Relaxed structures: P-6m2 TaN(10-10) on R32 Ni3Se2(10-11)

2 cells of TaN(10-10) on 1 of Ni3Se2(10-11), with [1-21-3] along [1-10-1]; the film is strained by +2.2% and +1.7% in the plane and −0.6% along its normal. The learned potential PET-MAD placed the film on the substrate, for up to three pairs of terminations. DFT then relaxed up to 6 Å on each side of the interface, with the rest of the substrate held and the rest of the film rigid, and the same atoms of each slab alone.

The strained slab of P-6m2 TaN(10-10) alone (10 N and 10 Ta atoms), relaxed in r2SCAN+rVV10:
20
Lattice="4.1899 0 0 -0.0483 4.1897 0 0 0 24" pbc="T T F"
N 3.207 1.429 6.694
N 1.088 3.524 6.694
Ta 1.112 1.429 7.264
Ta 3.183 3.524 7.264
N 0.076 0.381 9.022
N 2.147 2.476 9.022
Ta 2.171 0.381 9.839
Ta 0.052 2.476 9.839
N 3.207 1.429 11.524
N 1.088 3.523 11.524
Ta 1.11 1.429 12.363
Ta 3.181 3.524 12.363
N 0.071 0.383 14.033
N 2.142 2.477 14.033
Ta 2.169 0.384 14.883
Ta 0.05 2.479 14.883
N 3.203 1.433 16.566
N 1.084 3.528 16.566
Ta 1.11 1.435 17.346
Ta 3.181 3.53 17.346
